Relaxed point defects in BaNd2S4 (Pnma)

Each is one defect in a periodic cell, named by the atoms that it adds and removes. Nearby atoms may have rearranged, and its site needn't be the most stable one. Unless it was free, the lattice is the bulk crystal's, which may come from another functional.

One S vacancy (Ba12Nd24S47, charge +2), relaxed in r2SCAN+rVV10:
83
Lattice="11.9398 0 0 0 12.6464 0 0 0 14.8705" pbc="T T T"
S 7.696 1.052 0.175
S 7.691 5.26 0.158
S 7.689 9.493 0.157
S 11.196 1.053 1.243
S 11.207 5.26 1.24
S 11.209 9.492 1.24
Nd 1.207 3.158 1.478
Nd 1.215 7.375 1.475
Nd 1.208 11.596 1.48
Nd 5.191 1.053 1.639
Nd 5.221 5.26 1.669
Nd 5.22 9.491 1.672
Ba 9.088 3.152 2.298
Ba 9.091 7.376 2.27
Ba 9.088 11.599 2.301
S 2.67 5.261 2.728
S 2.668 9.49 2.727
S 2.669 1.054 2.766
S 5.988 7.374 3.268
S 5.937 3.093 3.399
S 5.94 11.659 3.396
S 11.933 3.166 4.184
S 0.043 7.377 4.165
S 11.935 11.587 4.184
S 8.717 5.342 4.666
S 8.716 9.41 4.667
S 8.594 1.057 4.78
Ba 3.075 3.219 5.083
Ba 3.134 7.377 5.09
Ba 3.078 11.533 5.082
Nd 11.198 1.052 5.8
Nd 11.238 5.307 5.819
Nd 11.238 9.447 5.818
Nd 7.373 3.34 5.874
Nd 7.179 7.375 5.943
Nd 7.379 11.418 5.875
S 5.272 5.271 6.158
S 5.275 9.484 6.158
S 1.913 1.053 7.254
S 1.79 5.264 7.294
S 1.79 9.487 7.292
S 10.174 3.181 7.547
S 10.17 11.571 7.546
S 10.198 7.378 7.597
S 6.567 3.019 8.495
S 6.568 11.728 8.497
S 6.69 7.377 8.685
Nd 4.73 5.272 8.905
Nd 4.728 9.479 8.906
Nd 0.757 3.17 9.061
Nd 0.751 7.376 9.082
Nd 0.757 11.581 9.059
Nd 4.681 1.051 9.186
Ba 8.805 1.053 9.723
Ba 8.797 5.251 9.767
Ba 8.797 9.505 9.771
S 3.258 3.199 10.224
S 3.295 7.374 10.161
S 3.255 11.552 10.225
S 11.916 1.051 10.644
S 11.913 5.255 10.672
S 11.914 9.497 10.671
S 5.926 1.054 11.642
S 5.975 5.239 11.584
S 5.975 9.511 11.586
S 9.237 3.151 12.136
S 9.247 7.375 12.138
S 9.239 11.604 12.137
Ba 2.828 1.053 12.626
Ba 2.863 5.283 12.569
Ba 2.863 9.47 12.568
Nd 6.704 7.375 13.222
Nd 6.723 3.176 13.282
Nd 6.724 11.577 13.28
Nd 10.72 1.054 13.352
Nd 10.729 5.266 13.358
Nd 10.728 9.485 13.357
S 0.725 3.16 13.601
S 0.726 7.376 13.598
S 0.724 11.592 13.602
S 4.218 3.163 14.771
S 4.24 7.376 14.774
S 4.221 11.588 14.771

One Ba vacancy (Ba11Nd24S48, charge -2), relaxed in r2SCAN+rVV10:
83
Lattice="11.9398 0 0 0 12.6464 0 0 0 14.8705" pbc="T T T"
S 7.664 1.054 0.196
S 7.681 5.29 0.197
S 7.678 9.465 0.197
S 11.184 1.053 1.16
S 11.197 5.278 1.246
S 11.198 9.476 1.245
Nd 1.194 3.155 1.48
Nd 1.217 7.377 1.487
Nd 1.196 11.601 1.479
Nd 5.194 1.055 1.634
Nd 5.199 5.264 1.637
Nd 5.197 9.49 1.639
Ba 9.072 3.154 2.309
Ba 9.065 7.376 2.329
Ba 9.072 11.598 2.31
S 2.65 1.054 2.725
S 2.655 5.261 2.731
S 2.652 9.493 2.732
S 5.957 3.158 3.279
S 5.954 7.376 3.268
S 5.956 11.598 3.277
S 11.918 3.138 4.146
S 0.004 7.378 4.146
S 11.919 11.618 4.145
S 8.599 1.055 4.674
S 8.622 5.273 4.689
S 8.623 9.481 4.688
Ba 3.098 3.145 5.123
Ba 3.104 7.376 5.101
Ba 3.098 11.607 5.122
Nd 11.105 1.054 5.839
Nd 11.17 5.257 5.785
Nd 11.17 9.499 5.784
Nd 7.202 3.154 5.988
Nd 7.188 7.378 5.957
Nd 7.203 11.6 5.986
S 5.241 1.054 6.231
S 5.236 5.275 6.151
S 5.236 9.479 6.152
S 1.654 1.054 7.222
S 1.74 5.272 7.257
S 1.741 9.481 7.257
S 10.199 3.221 7.511
S 10.2 11.534 7.512
S 10.198 7.379 7.565
S 6.727 3.227 8.698
S 6.738 7.379 8.704
S 6.726 11.524 8.696
Nd 4.781 5.256 8.896
Nd 4.778 9.495 8.896
Nd 5.005 1.053 9.033
Nd 0.715 3.127 9.038
Nd 0.753 7.376 9.031
Nd 0.717 11.626 9.036
Ba 8.855 5.168 9.786
Ba 8.856 9.59 9.786
S 3.299 3.151 10.078
S 3.299 7.375 10.13
S 3.3 11.604 10.078
S 0.105 1.053 10.717
S 0.021 5.268 10.673
S 0.022 9.485 10.672
S 5.97 5.27 11.631
S 5.971 9.483 11.632
S 5.888 1.055 11.739
S 9.285 3.21 12.233
S 9.283 7.378 12.156
S 9.285 11.545 12.233
Ba 2.841 1.055 12.498
Ba 2.884 5.255 12.498
Ba 2.885 9.499 12.496
Nd 10.728 1.054 13.228
Nd 6.748 3.16 13.26
Nd 6.742 7.376 13.254
Nd 6.749 11.596 13.258
Nd 10.764 5.27 13.368
Nd 10.766 9.485 13.366
S 0.774 3.188 13.606
S 0.785 7.377 13.602
S 0.774 11.566 13.605
S 4.219 3.173 14.736
S 4.226 7.377 14.724
S 4.22 11.582 14.737

One Nd vacancy (Ba12Nd23S48, charge -3), loosely relaxed in r2SCAN+rVV10:
83
Lattice="11.9398 0 0 0 12.6464 0 0 0 14.8705" pbc="T T T"
S 7.717 1.055 0.223
S 7.722 5.272 0.205
S 7.72 9.483 0.204
S 11.202 1.056 1.221
S 11.2 5.265 1.244
S 11.202 9.491 1.244
Nd 1.216 3.153 1.479
Nd 1.2 7.377 1.51
Nd 1.216 11.605 1.48
Nd 5.21 1.056 1.64
Nd 5.197 5.271 1.612
Nd 5.196 9.484 1.615
Ba 9.068 3.158 2.354
Ba 9.063 7.378 2.354
Ba 9.07 11.597 2.354
S 2.662 1.055 2.728
S 2.659 5.26 2.726
S 2.656 9.495 2.726
S 5.963 3.194 3.221
S 5.964 11.564 3.219
S 5.944 7.377 3.256
S 11.92 3.163 4.149
S 11.922 11.596 4.15
S 11.904 7.378 4.165
S 8.609 1.056 4.695
S 8.61 5.272 4.716
S 8.608 9.484 4.715
Ba 3.071 7.378 5.109
Ba 3.105 3.113 5.174
Ba 3.108 11.641 5.174
Nd 11.134 1.056 5.817
Nd 11.151 5.249 5.814
Nd 11.15 9.508 5.811
Nd 7.101 3.126 5.979
Nd 7.15 7.378 5.96
Nd 7.102 11.632 5.978
S 5.247 1.055 6.155
S 5.187 5.286 6.154
S 5.188 9.469 6.156
S 1.602 1.055 7.211
S 1.706 5.279 7.242
S 1.702 9.476 7.243
S 10.224 3.168 7.574
S 10.222 7.379 7.576
S 10.227 11.589 7.572
S 6.829 3.319 8.68
S 6.726 7.379 8.7
S 6.831 11.434 8.679
Nd 4.816 5.184 8.942
Nd 4.817 9.572 8.944
Nd 0.824 3.148 9.05
Nd 0.804 7.376 9.05
Nd 0.825 11.609 9.05
Ba 8.647 1.054 9.746
Ba 8.87 5.296 9.762
Ba 8.872 9.463 9.761
S 3.337 7.377 10.128
S 3.274 3.271 10.191
S 3.275 11.486 10.189
S 11.91 1.055 10.659
S 11.934 5.289 10.682
S 11.934 9.465 10.679
S 6.034 1.055 11.702
S 6.004 5.289 11.667
S 6.004 9.464 11.67
S 9.277 3.163 12.18
S 9.279 7.379 12.21
S 9.277 11.593 12.181
Ba 2.952 1.054 12.308
Ba 2.877 5.275 12.499
Ba 2.877 9.483 12.497
Nd 10.787 1.054 13.328
Nd 6.727 3.14 13.269
Nd 6.74 7.375 13.294
Nd 6.727 11.617 13.27
Nd 10.762 5.259 13.361
Nd 10.763 9.499 13.362
S 0.773 3.158 13.601
S 0.754 7.379 13.63
S 0.773 11.598 13.602
S 4.209 3.162 14.726
S 4.213 7.379 14.72
S 4.211 11.594 14.73

One Nd vacancy (Ba12Nd23S48, charge -2, atomic moments summing to 0.6 μB), loosely relaxed in r2SCAN+rVV10:
83
Lattice="11.9398 0 0 0 12.6464 0 0 0 14.8705" pbc="T T T"
S 7.694 1.054 0.242
S 7.694 5.266 0.224
S 7.696 9.491 0.221
S 11.209 1.055 1.212
S 11.212 5.259 1.231
S 11.214 9.496 1.232
Nd 1.228 3.152 1.467
Nd 1.211 7.377 1.492
Nd 1.228 11.605 1.468
Nd 5.182 1.055 1.628
Nd 5.2 5.252 1.66
Nd 5.201 9.503 1.662
Ba 9.071 3.154 2.339
Ba 9.078 7.377 2.315
Ba 9.071 11.601 2.34
S 2.652 5.262 2.744
S 2.651 9.493 2.742
S 2.653 1.055 2.76
S 5.934 3.128 3.325
S 5.95 7.377 3.272
S 5.935 11.627 3.321
S 11.91 3.168 4.138
S 11.911 11.589 4.138
S 11.92 7.379 4.151
S 8.593 1.056 4.705
S 8.636 5.311 4.682
S 8.636 9.445 4.682
Ba 3.091 7.378 5.114
Ba 3.075 3.157 5.167
Ba 3.076 11.596 5.166
Nd 11.14 1.055 5.794
Nd 11.168 5.265 5.802
Nd 11.168 9.492 5.8
Nd 7.25 3.232 6.003
Nd 7.149 7.378 5.969
Nd 7.251 11.526 6.002
S 5.344 1.053 6.101
S 5.21 5.276 6.162
S 5.211 9.48 6.163
S 1.631 1.055 7.182
S 1.71 5.286 7.237
S 1.711 9.469 7.24
S 10.184 3.174 7.545
S 10.18 11.581 7.544
S 10.199 7.379 7.57
S 6.771 3.256 8.661
S 6.719 7.379 8.708
S 6.762 11.507 8.661
Nd 4.799 5.196 8.942
Nd 4.795 9.559 8.941
Nd 0.822 3.152 9.039
Nd 0.783 7.376 9.05
Nd 0.82 11.604 9.04
Ba 8.651 1.057 9.771
Ba 8.837 5.277 9.773
Ba 8.833 9.483 9.774
S 3.323 7.377 10.125
S 3.263 3.276 10.177
S 3.261 11.481 10.175
S 11.899 1.055 10.633
S 11.911 5.281 10.66
S 11.909 9.473 10.658
S 6.029 1.055 11.712
S 5.998 5.285 11.665
S 5.997 9.469 11.665
S 9.273 3.163 12.192
S 9.272 7.378 12.214
S 9.274 11.595 12.191
Ba 2.953 1.055 12.287
Ba 2.883 5.275 12.503
Ba 2.882 9.483 12.502
Nd 10.806 1.055 13.315
Nd 6.723 3.138 13.279
Nd 10.778 5.259 13.348
Nd 6.733 7.377 13.297
Nd 6.724 11.618 13.278
Nd 10.775 9.498 13.35
S 0.783 3.156 13.587
S 0.763 7.379 13.612
S 0.783 11.599 13.588
S 4.204 3.168 14.752
S 4.224 7.378 14.773
S 4.207 11.588 14.752

One interstitial S atom (Ba12Nd24S49, charge -2), relaxed in r2SCAN+rVV10:
85
Lattice="11.9398 0 0 0 12.6464 0 0 0 14.8705" pbc="T T T"
S 7.766 1.081 0.134
S 7.767 5.242 0.135
S 7.524 9.485 0.219
S 2.411 9.488 0.304
S 11.151 1.076 1.3
S 11.152 5.249 1.302
S 11.02 9.485 1.286
Nd 1.159 3.162 1.51
Nd 4.845 9.486 1.537
Nd 5.21 1.054 1.623
Nd 5.209 5.267 1.624
Nd 1.142 7.466 1.578
Nd 1.14 11.506 1.58
Ba 9.055 3.161 2.347
Ba 8.984 7.381 2.323
Ba 8.983 11.589 2.324
S 2.657 1.055 2.713
S 2.656 5.268 2.714
S 5.874 7.419 3.241
S 5.874 11.55 3.241
S 5.972 3.161 3.281
S 2.53 9.483 3.262
S 11.906 3.162 4.211
S 11.844 7.334 4.222
S 11.843 11.638 4.222
S 8.597 1.042 4.733
S 8.598 5.283 4.731
S 8.622 9.484 4.749
Ba 3.082 3.16 5.078
Ba 3.066 7.304 5.188
Ba 3.063 11.663 5.188
Nd 11.132 1.065 5.843
Nd 11.133 5.259 5.843
Nd 11.197 9.485 5.807
Nd 7.099 7.39 5.893
Nd 7.1 11.58 5.892
Nd 7.181 3.163 5.952
S 5.223 1.091 6.2
S 5.221 5.231 6.201
S 5.182 9.485 6.192
S 1.695 1.085 7.277
S 1.695 5.237 7.275
S 1.725 9.484 7.312
S 10.163 3.162 7.614
S 10.214 7.385 7.617
S 10.216 11.586 7.618
S 6.762 3.161 8.7
S 6.735 7.38 8.658
S 6.735 11.589 8.657
Nd 4.825 5.246 8.95
Nd 4.796 9.485 8.922
Nd 4.824 1.075 8.95
Nd 0.76 7.354 9.046
Nd 0.76 11.613 9.048
Nd 0.747 3.162 9.07
Ba 8.859 1.036 9.789
Ba 8.858 5.289 9.788
Ba 8.861 9.486 9.777
S 3.307 3.161 10.129
S 3.327 7.33 10.084
S 3.327 11.638 10.085
S 11.938 1.062 10.68
S 11.937 5.26 10.681
S 0.055 9.483 10.67
S 6.037 1.051 11.579
S 6.036 5.273 11.579
S 6.028 9.483 11.566
S 9.274 3.162 12.115
S 9.333 7.411 12.155
S 9.334 11.557 12.153
Ba 2.903 9.484 12.351
Ba 2.878 1.069 12.546
Ba 2.878 5.253 12.546
Nd 6.745 3.162 13.232
Nd 6.791 7.393 13.253
Nd 6.793 11.575 13.251
Nd 10.7 1.064 13.432
Nd 10.7 5.26 13.434
Nd 10.901 9.484 13.367
S 0.73 3.161 13.632
S 0.702 7.243 13.594
S 0.701 11.726 13.594
S 4.408 7.131 14.593
S 4.412 11.838 14.591
S 4.256 3.161 14.696

One interstitial S atom (Ba12Nd24S49, charge -1, atomic moments summing to 0.6 μB), relaxed in r2SCAN+rVV10:
85
Lattice="11.9398 0 0 0 12.6464 0 0 0 14.8705" pbc="T T T"
S 7.753 1.076 0.129
S 7.754 5.247 0.13
S 7.629 9.485 0.151
S 2.444 9.492 0.567
S 11.124 1.099 1.285
S 11.125 5.227 1.288
S 11.025 9.484 1.309
Nd 1.163 3.163 1.511
Nd 5.047 9.486 1.505
Nd 5.21 1.056 1.593
Nd 5.209 5.267 1.595
Nd 1.056 7.386 1.596
Nd 1.051 11.588 1.602
Ba 9.026 3.161 2.35
Ba 8.979 7.371 2.331
Ba 8.977 11.597 2.333
S 2.654 1.048 2.699
S 2.655 5.275 2.7
S 2.577 9.482 3.076
S 5.89 7.414 3.227
S 5.889 11.556 3.227
S 5.947 3.161 3.263
S 11.904 3.161 4.206
S 11.857 7.36 4.243
S 11.855 11.611 4.243
S 8.601 1.044 4.741
S 8.601 5.281 4.74
S 8.608 9.484 4.745
Ba 3.075 3.159 5.077
Ba 3.059 7.315 5.168
Ba 3.059 11.652 5.166
Nd 11.138 1.068 5.852
Nd 7.148 3.163 5.932
Nd 11.139 5.255 5.851
Nd 7.1 7.387 5.905
Nd 11.152 9.484 5.857
Nd 7.102 11.582 5.903
S 5.202 1.071 6.181
S 5.201 5.251 6.179
S 5.169 9.486 6.175
S 1.714 1.07 7.283
S 1.715 5.25 7.283
S 1.722 9.484 7.299
S 10.182 3.162 7.621
S 10.206 7.375 7.628
S 10.207 11.596 7.63
S 6.735 3.161 8.676
S 6.723 7.377 8.659
S 6.723 11.593 8.658
Nd 4.797 1.065 8.938
Nd 4.798 5.257 8.936
Nd 4.787 9.484 8.926
Nd 0.763 3.161 9.075
Nd 0.764 7.363 9.069
Nd 0.764 11.604 9.071
Ba 8.851 1.049 9.778
Ba 8.85 5.275 9.777
Ba 8.852 9.486 9.764
S 3.315 3.162 10.145
S 3.323 7.357 10.129
S 3.323 11.609 10.129
S 0.017 1.063 10.697
S 0.015 5.258 10.697
S 0.049 9.483 10.697
S 6.027 1.07 11.562
S 6.026 5.254 11.563
S 6.02 9.483 11.568
S 9.287 3.162 12.124
S 9.344 7.394 12.125
S 9.345 11.574 12.123
Ba 2.884 1.061 12.547
Ba 2.883 5.261 12.549
Ba 2.897 9.484 12.47
Nd 6.752 3.162 13.227
Nd 6.8 7.369 13.204
Nd 6.803 11.599 13.201
Nd 10.722 1.059 13.403
Nd 10.722 5.264 13.406
Nd 10.812 9.484 13.386
S 0.737 3.161 13.635
S 0.716 7.307 13.629
S 0.717 11.662 13.631
S 4.426 7.18 14.574
S 4.432 11.792 14.571
S 4.256 3.162 14.689

One interstitial Ba atom (Ba13Nd24S48, charge +2), loosely relaxed in r2SCAN+rVV10:
85
Lattice="11.9398 0 0 0 12.6464 0 0 0 14.8705" pbc="T T T"
S 7.712 1.061 0.125
S 7.714 5.263 0.125
Ba 2.36 9.488 0.137
S 7.807 9.485 0.167
S 11.1 1.174 1.264
S 11.102 5.15 1.266
S 11.256 9.486 1.298
Nd 1.239 3.163 1.478
Nd 5.22 1.089 1.583
Nd 5.22 5.233 1.582
Nd 0.913 7.108 1.785
Nd 0.909 11.863 1.786
Nd 5.462 9.485 1.864
Ba 9.033 7.339 2.347
Ba 9.03 11.63 2.347
Ba 8.973 3.162 2.357
S 2.677 1.077 2.734
S 2.679 5.246 2.734
S 2.759 9.481 2.922
S 5.922 3.161 3.262
S 5.997 7.255 3.295
S 5.994 11.713 3.296
S 11.933 3.163 4.169
S 11.853 7.364 4.28
S 11.854 11.607 4.283
S 8.626 1.075 4.722
S 8.627 5.249 4.72
S 8.602 9.485 4.653
Ba 3.088 3.161 5.133
Ba 3.099 7.352 5.186
Ba 3.1 11.615 5.183
Nd 11.138 1.125 5.852
Nd 7.148 3.162 5.945
Nd 11.139 5.2 5.852
Nd 11.086 9.484 5.872
Nd 7.214 7.355 5.963
Nd 7.214 11.614 5.962
S 5.268 9.484 6.102
S 5.233 1.057 6.173
S 5.232 5.266 6.174
S 1.669 9.484 7.234
S 1.7 1.086 7.273
S 1.701 5.235 7.272
S 10.189 3.162 7.635
S 10.122 7.368 7.577
S 10.124 11.603 7.577
S 6.75 3.161 8.696
S 6.719 7.367 8.689
S 6.719 11.602 8.688
Nd 4.857 9.484 8.797
Nd 4.805 1.097 8.904
Nd 4.806 5.224 8.904
Nd 0.703 7.351 8.982
Nd 0.705 11.617 8.983
Nd 0.77 3.162 9.093
Ba 8.835 1.052 9.769
Ba 8.835 5.272 9.768
Ba 8.825 9.485 9.764
S 3.3 7.335 9.946
S 3.301 11.633 9.948
S 3.316 3.161 10.162
S 0.017 1.027 10.702
S 0.016 5.296 10.703
S 11.935 9.483 10.659
S 5.975 1.031 11.598
S 5.974 5.293 11.599
S 5.991 9.484 11.551
Ba 2.859 9.484 11.893
S 9.265 3.162 12.128
S 9.329 7.383 12.132
S 9.329 11.587 12.133
Ba 2.877 1.033 12.511
Ba 2.876 5.289 12.511
Nd 6.72 3.162 13.212
Nd 6.788 7.384 13.202
Nd 6.788 11.586 13.2
Nd 10.728 1.082 13.345
Nd 10.728 5.242 13.347
Nd 10.683 9.484 13.399
S 0.758 3.162 13.608
S 0.745 7.339 13.703
S 0.745 11.634 13.703
S 4.202 3.161 14.69
S 4.409 7.385 14.704
S 4.412 11.584 14.705

One interstitial Nd atom (Ba12Nd25S48, charge +3), loosely relaxed in r2SCAN+rVV10:
85
Lattice="11.9398 0 0 0 12.6464 0 0 0 14.8705" pbc="T T T"
S 7.65 1.04 0.147
S 7.652 5.284 0.146
Nd 2.321 9.487 0.154
S 7.833 9.485 0.167
S 11.077 1.189 1.221
S 11.077 5.134 1.222
S 11.356 9.486 1.264
Nd 1.24 3.162 1.467
Nd 5.194 1.085 1.589
Nd 5.194 5.238 1.587
Nd 0.878 7.053 1.824
Nd 5.491 9.485 1.827
Nd 0.876 11.917 1.826
Ba 9.024 7.337 2.345
Ba 9.022 11.632 2.345
Ba 8.947 3.162 2.351
S 2.667 1.087 2.746
S 2.668 5.236 2.746
S 2.724 9.483 2.747
S 5.892 3.162 3.243
S 5.968 7.259 3.285
S 5.966 11.709 3.286
S 11.912 3.163 4.154
S 11.853 7.383 4.298
S 11.855 11.588 4.301
S 8.595 9.484 4.642
S 8.624 1.073 4.717
S 8.625 5.251 4.715
Ba 3.072 3.161 5.148
Ba 3.094 7.36 5.175
Ba 3.095 11.608 5.173
Nd 11.135 1.127 5.857
Nd 7.136 3.162 5.939
Nd 11.135 5.198 5.858
Nd 11.06 9.484 5.907
Nd 7.203 7.354 5.957
Nd 7.204 11.615 5.956
S 5.254 9.485 6.088
S 5.223 1.054 6.165
S 5.223 5.269 6.166
S 1.674 9.484 7.227
S 1.704 1.078 7.272
S 1.704 5.244 7.271
S 10.197 3.162 7.642
S 10.124 7.36 7.591
S 10.125 11.61 7.591
S 6.754 3.161 8.693
S 6.725 7.365 8.685
S 6.725 11.604 8.683
Nd 4.86 9.484 8.794
Nd 4.807 1.093 8.899
Nd 4.808 5.228 8.899
Nd 0.718 7.363 8.984
Nd 0.719 11.604 8.985
Nd 0.785 3.162 9.083
Ba 8.839 1.055 9.774
Ba 8.839 5.269 9.773
Ba 8.833 9.486 9.768
S 3.31 7.344 9.953
S 3.311 11.624 9.955
S 3.323 3.161 10.161
S 0.047 1.018 10.711
S 0.045 5.304 10.712
S 0.016 9.483 10.682
S 6.026 9.484 11.549
S 5.979 1.028 11.611
S 5.977 5.296 11.612
Ba 2.918 9.483 11.935
S 9.276 3.162 12.176
S 9.338 7.377 12.158
S 9.338 11.594 12.159
Ba 2.895 1.026 12.493
Ba 2.894 5.296 12.494
Nd 6.708 3.162 13.232
Nd 6.787 7.385 13.208
Nd 6.786 11.585 13.207
Nd 10.777 1.084 13.305
Nd 10.776 5.24 13.307
Nd 10.699 9.484 13.387
S 0.786 3.162 13.593
S 0.857 7.44 13.751
S 0.859 11.532 13.75
S 4.182 3.161 14.698
S 4.315 7.543 14.699
S 4.317 11.427 14.701

One interstitial Nd atom (Ba12Nd25S48, charge +2, atomic moments summing to 0.5 μB), loosely relaxed in r2SCAN+rVV10:
85
Lattice="11.9398 0 0 0 12.6464 0 0 0 14.8705" pbc="T T T"
Nd 2.299 9.483 0.139
S 7.652 1.044 0.152
S 7.653 5.286 0.153
S 7.824 9.484 0.17
S 11.063 1.182 1.239
S 11.063 5.141 1.241
S 11.356 9.487 1.267
Nd 1.221 3.163 1.462
Nd 5.189 1.07 1.587
Nd 5.19 5.25 1.588
Nd 0.904 7.063 1.794
Nd 5.408 9.489 1.775
Nd 0.895 11.912 1.801
Ba 8.945 3.162 2.344
Ba 9.018 7.351 2.343
Ba 9.012 11.618 2.342
S 2.664 1.098 2.753
S 2.667 5.224 2.753
S 2.693 9.488 2.77
S 5.891 3.16 3.248
S 5.968 7.282 3.283
S 5.97 11.69 3.287
S 11.909 3.161 4.164
S 11.847 7.374 4.292
S 11.851 11.595 4.295
S 8.617 1.075 4.717
S 8.616 5.249 4.717
S 8.597 9.484 4.662
Ba 3.073 3.161 5.141
Ba 3.092 7.365 5.155
Ba 3.096 11.604 5.155
Nd 11.129 1.122 5.852
Nd 7.133 3.162 5.935
Nd 11.129 5.203 5.852
Nd 7.199 7.355 5.95
Nd 11.07 9.482 5.892
Nd 7.202 11.614 5.95
S 5.25 9.485 6.101
S 5.219 1.053 6.173
S 5.217 5.271 6.172
S 1.676 9.483 7.225
S 1.702 1.079 7.266
S 1.701 5.242 7.266
S 10.2 3.161 7.645
S 10.13 7.363 7.594
S 10.131 11.607 7.593
S 6.756 3.161 8.691
S 6.733 7.367 8.684
S 6.734 11.602 8.683
Nd 4.869 9.485 8.807
Nd 4.815 1.087 8.908
Nd 4.818 5.233 8.908
Nd 0.721 7.359 8.978
Nd 0.723 11.608 8.976
Nd 0.786 3.161 9.082
Ba 8.844 1.054 9.789
Ba 8.845 5.27 9.79
Ba 8.835 9.486 9.789
S 3.312 7.347 9.955
S 3.312 11.621 9.957
S 3.33 3.161 10.153
S 0.053 1.017 10.706
S 0.052 5.301 10.706
S 0.023 9.484 10.67
S 5.991 1.031 11.611
S 5.99 5.293 11.611
S 6.012 9.485 11.557
Ba 2.891 9.483 11.945
S 9.288 3.162 12.176
S 9.336 7.376 12.153
S 9.335 11.594 12.153
Ba 2.905 1.028 12.499
Ba 2.904 5.292 12.499
Nd 6.724 3.162 13.24
Nd 6.794 7.391 13.221
Nd 6.794 11.578 13.222
Nd 10.792 1.071 13.317
Nd 10.795 5.253 13.322
Nd 10.752 9.486 13.389
S 0.798 3.161 13.586
S 0.845 7.397 13.746
S 0.85 11.574 13.75
S 4.193 3.162 14.699
S 4.309 7.508 14.687
S 4.314 11.457 14.694

S in place of one Ba atom (Ba11Nd24S49, charge +2), relaxed in r2SCAN+rVV10:
84
Lattice="11.9398 0 0 0 12.6464 0 0 0 14.8705" pbc="T T T"
S 7.753 1.086 0.147
S 7.745 5.2 0.054
S 7.691 9.403 0.156
S 11.272 5.276 1.179
S 11.276 9.484 1.192
S 11.241 1.032 1.303
Nd 1.265 3.155 1.444
Nd 1.3 7.378 1.445
Nd 1.285 11.585 1.467
Nd 5.254 1.025 1.723
Nd 5.239 5.274 1.67
Nd 5.237 9.466 1.687
Ba 9.135 3.177 2.286
Ba 9.124 7.376 2.286
Ba 9.114 11.546 2.316
S 2.714 5.251 2.744
S 2.714 1.068 2.75
S 2.707 9.485 2.754
S 6.043 3.169 3.303
S 5.98 7.332 3.314
S 5.996 11.589 3.325
S 0.085 3.163 4.096
S 0.087 7.44 4.07
S 0.074 11.601 4.121
S 8.671 1.018 4.612
S 8.683 5.306 4.623
S 8.619 9.466 4.654
Ba 3.234 3.158 5.142
Ba 3.184 7.373 5.096
Ba 3.178 11.628 5.134
Nd 11.247 5.323 5.629
Nd 11.196 1.065 5.715
Nd 11.158 9.502 5.696
Nd 7.455 3.118 5.915
Nd 7.246 7.38 6.004
Nd 7.28 11.602 6.05
S 5.264 9.477 6.2
S 5.394 1.183 6.393
S 5.466 5.098 6.431
S 1.66 1.055 7.286
S 10.267 3.327 7.337
S 1.801 5.354 7.275
S 1.693 9.531 7.29
S 10.116 11.543 7.417
S 10.146 7.389 7.507
S 6.651 7.423 8.764
S 6.659 11.503 8.766
Nd 0.744 3.271 8.85
Nd 4.709 9.532 8.922
Nd 0.613 11.561 8.899
S 7.659 2.384 8.982
Nd 4.587 5.436 9.017
Nd 0.659 7.428 9.037
Nd 4.899 0.931 9.13
Ba 8.834 5.333 9.64
Ba 8.791 9.609 9.798
S 3.283 3.135 10.067
S 3.135 11.667 10.13
S 10.964 1.282 10.191
S 3.184 7.442 10.197
S 8.877 1.568 10.431
S 11.868 5.234 10.62
S 11.886 9.552 10.655
S 5.935 5.174 11.541
S 5.878 9.493 11.661
S 5.84 1.025 11.788
S 9.046 3.016 11.976
S 9.238 7.349 12.106
S 9.235 11.552 12.28
Ba 2.814 5.228 12.521
Ba 2.826 9.532 12.542
Ba 2.863 1.046 12.642
Nd 6.687 7.352 13.199
Nd 10.781 5.339 13.328
Nd 6.71 11.536 13.316
Nd 6.526 3.141 13.351
Nd 10.704 9.469 13.357
Nd 10.607 0.968 13.53
S 0.598 3.074 13.487
S 0.735 7.35 13.54
S 0.681 11.667 13.531
S 4.207 7.347 14.736
S 4.111 3.156 14.779
S 4.187 11.589 14.8

S in place of one Ba atom (Ba11Nd24S49, charge -2), loosely relaxed in r2SCAN+rVV10:
84
Lattice="11.9398 0 0 0 12.6464 0 0 0 14.8705" pbc="T T T"
S 7.712 1.053 0.19
S 7.656 5.292 0.194
S 7.655 9.463 0.196
S 11.197 5.279 1.233
S 11.199 9.474 1.23
S 11.182 1.054 1.269
Nd 1.196 3.16 1.512
Nd 1.23 7.377 1.46
Nd 1.199 11.595 1.513
Nd 5.216 1.056 1.658
Nd 5.189 5.266 1.651
Nd 5.187 9.486 1.653
Ba 9.057 3.174 2.329
Ba 9.048 7.376 2.298
Ba 9.059 11.578 2.329
S 2.671 1.055 2.731
S 2.646 5.262 2.743
S 2.644 9.49 2.746
S 5.947 3.165 3.284
S 5.911 7.375 3.279
S 5.946 11.59 3.282
S 11.933 7.371 4.081
S 11.913 3.124 4.153
S 11.913 11.63 4.153
S 8.575 1.052 4.644
S 8.583 5.311 4.633
S 8.587 9.443 4.634
Ba 3.106 3.138 5.141
Ba 3.081 7.376 5.112
Ba 3.103 11.614 5.142
Nd 11.14 5.284 5.725
Nd 11.144 9.466 5.719
Nd 11.054 1.056 5.847
Nd 7.24 3.168 6.02
Nd 7.167 7.377 5.965
Nd 7.237 11.584 6.017
S 5.262 1.053 6.247
S 5.217 5.277 6.174
S 5.214 9.476 6.177
S 1.653 1.054 7.201
S 10.019 3.318 7.334
S 1.671 5.251 7.258
S 1.671 9.501 7.257
S 10.026 11.425 7.338
S 10.155 7.375 7.543
S 6.677 3.226 8.733
S 6.707 7.377 8.723
S 6.676 11.526 8.73
Nd 4.746 5.249 8.913
Nd 4.74 9.505 8.914
Nd 4.95 1.052 9.033
Nd 0.627 3.102 9
Nd 0.7 7.379 9.021
Nd 0.6 11.66 8.986
S 10.67 1.103 9.553
Ba 8.814 5.158 9.789
Ba 8.811 9.593 9.79
S 3.224 3.135 10.082
S 3.246 7.376 10.131
S 3.213 11.62 10.066
S 11.914 9.517 10.65
S 11.916 5.242 10.652
S 0.23 1.021 10.974
S 5.935 5.267 11.646
S 5.932 9.489 11.647
S 5.898 1.053 11.741
S 9.254 7.376 12.169
S 9.289 3.193 12.261
S 9.289 11.566 12.254
Ba 2.853 5.239 12.492
Ba 2.852 9.521 12.486
Ba 2.934 1.056 12.594
Nd 6.746 3.166 13.264
Nd 6.708 7.378 13.264
Nd 6.747 11.588 13.264
Nd 10.627 1.055 13.432
Nd 10.761 5.268 13.358
Nd 10.758 9.488 13.354
S 0.76 3.149 13.642
S 0.774 7.379 13.571
S 0.756 11.606 13.642
S 4.226 3.166 14.747
S 4.187 7.377 14.733
S 4.224 11.588 14.75
